Relaxed surfaces of Cu2HgGeTe4 (I-42m)

Miller indices refer to the conventional cell with roughly a = 6.2 Å, c = 12.2 Å. A slab's termination, or an adsorbate's site, needn't be the most stable one. Unless it was free, the lattice is the bulk crystal's, which may come from another functional.

A (323) slab (14 Cu, 7 Ge, 7 Hg and 28 Te atoms), relaxed in r2SCAN+rVV10 with the first 21 atoms held:
56
Lattice="11.4055 0 0 -4.5569 12.6052 0 0 0 24.8637" pbc="T T F"
Te 4.273 3.786 10.546
Cu 0.935 7.655 10.657
Te -0.077 5.324 10.903
Hg -3.108 9.006 11.049
Te 7.403 6.333 11.285
Cu 4.254 10.356 11.441
Te 3.336 7.974 11.463
Ge 0.211 11.707 11.833
Te -0.495 9.189 12.114
Cu 0.724 0.453 12.225
Te 6.561 10.727 12.47
Hg 8.087 1.803 12.617
Te 2.635 11.736 12.853
Te 3.126 0.772 13.031
Cu 4.043 3.154 13.009
Ge 0 4.505 13.401
Te -0.705 1.986 13.682
Cu 7.362 5.855 13.793
Te 6.35 3.525 14.038
Hg 3.319 7.206 14.185
Te 2.424 4.533 14.421
Te 8.985 5.469 7.239
Te 4.766 6.93 7.721
Ge -1.41 7.611 7.873
Te 1.207 7.7 8.028
Ge 9.724 0.992 8.159
Cu 5.895 9.079 8.193
Te -3.07 9.635 8.2
Hg 1.903 10.299 8.571
Cu -2.17 11.826 8.929
Te 4.55 11.048 8.973
Te 0.224 12.44 9.269
Te 0.618 0.818 9.652
Cu 5.867 2.075 9.659
Cu 9.019 5.032 9.755
Te 8.287 2.542 9.871
Hg 1.616 3.325 9.997
Ge 4.968 6.347 10.191
Te -1.555 6.373 14.497
Cu -0.522 8.8 14.662
Ge 6.707 10.042 15.029
Te 5.977 7.475 15.125
Cu 2.586 11.118 15.339
Te 1.711 8.776 15.843
Hg 2.913 0.086 15.901
Cu 10.278 1.26 16.116
Te -2.323 9.914 16.076
Te 4.948 11.428 16.323
Hg 9.29 4.619 16.405
Ge 6.206 2.48 16.489
Cu 2.494 3.28 16.586
Te 1.068 12.595 16.774
Cu 5.228 5.992 16.893
Te 1.073 1.466 17.429
Te 8.569 2.453 17.703
Te 4.557 3.909 17.934

A (314) slab (14 Cu, 7 Ge, 7 Hg and 28 Te atoms), relaxed in r2SCAN+rVV10 with the first 20 atoms held:
56
Lattice="7.3741 0 0 -2.2407 18.7668 0 0 0 25.4812" pbc="T T F"
Ge 2.241 1.404 11.202
Te 6.137 8.292 11.242
Hg 4.807 10.788 11.202
Te 1.329 17.905 11.335
Te 7.075 1.148 11.837
Cu 5.928 3.421 12.016
Te 2.121 10.456 12.022
Cu 1.12 12.805 12.016
Hg 2.241 5.438 12.83
Ge 4.807 14.822 12.83
Te 3.57 2.943 12.87
Te -1.237 12.556 12.963
Te 2.268 14.565 13.465
Cu 5.928 7.455 13.645
Cu 1.12 16.839 13.645
Te -0.445 5.107 13.651
Hg 7.048 0.089 14.459
Ge 2.241 9.473 14.459
Te -1.237 16.36 14.499
Te 3.57 7.207 14.592
Te 5.072 7.829 7.164
Ge -0.03 12.134 7.438
Te 3.39 18.43 7.605
Cu 3.578 9.699 7.787
Te 1.071 9.743 7.912
Hg 5.131 2.202 8.416
Cu 0.199 0.797 8.533
Te 4.81 11.776 8.531
Te 2.119 2.342 8.757
Cu 3.64 13.801 9.326
Cu 1.173 4.561 9.421
Ge 4.794 6.844 9.478
Te 1.178 13.441 9.529
Te 6.054 4.48 9.675
Hg -0.023 15.83 10.067
Te 2.262 6.621 10.233
Cu 3.677 18.319 10.18
Cu 1.047 8.919 10.294
Te 4.581 15.853 10.388
Te -0.402 9.45 14.977
Te 2.106 18.598 15.198
Cu 3.22 2.169 15.31
Cu 5.728 11.76 15.364
Ge -0.424 3.88 16.009
Hg 1.885 13.352 16.08
Te 3.466 10.964 16.2
Te 0.942 1.69 16.364
Cu 3.02 5.577 16.404
Hg 0.044 7.512 16.714
Te 4.532 3.661 16.932
Cu -1.543 15.467 16.881
Te -0.603 13.134 17.191
Ge 1.851 17.078 17.256
Te 0.933 5.306 17.827
Te 3.469 15.245 17.83
Te -0.398 17.307 18.258

A (213) slab (10 Cu, 5 Ge, 5 Hg and 20 Te atoms), relaxed in r2SCAN+rVV10 with the first 16 atoms held:
40
Lattice="7.3741 0 0 2.5667 13.516 0 0 0 25.9072" pbc="T T F"
Te 8.704 10.37 10.927
Cu 1.12 1.188 11.087
Te 4.835 12.425 11.183
Hg 4.807 3.288 11.653
Te 6.137 0.815 11.993
Cu 1.12 5.389 12.218
Te 2.121 3.058 12.507
Ge 4.807 7.489 12.783
Te 6.137 5.256 13.188
Cu 8.494 9.59 13.349
Te 2.268 7.311 13.445
Hg 4.807 11.69 13.914
Te 6.137 9.217 14.254
Cu 5.928 0.275 14.479
Te 9.496 11.46 14.769
Ge 2.241 2.375 15.045
Ge 7.576 4.312 7.698
Te 7.199 12.826 7.835
Hg 7.011 0.458 8.022
Cu 4.023 1.712 8.171
Te 1.568 2.118 8.676
Te 5.125 3.854 8.805
Cu 3.79 5.888 9.299
Te 1.342 5.755 9.671
Hg 7.451 8.164 9.871
Te 4.707 8.073 10.101
Cu 3.768 10.343 10.431
Ge 7.361 12.593 10.524
Te 3.606 0.125 15.433
Cu 5.932 4.429 15.629
Te 7.108 2.145 15.797
Hg 2.018 6.494 16.327
Te 3.547 4.066 16.518
Cu 5.884 8.561 16.737
Te 6.793 6.232 17.193
Ge 2.191 10.679 17.281
Cu 5.506 12.237 17.415
Te 3.519 8.464 17.711
Te 7.065 10.385 18.06
Te 3.342 12.597 18.518
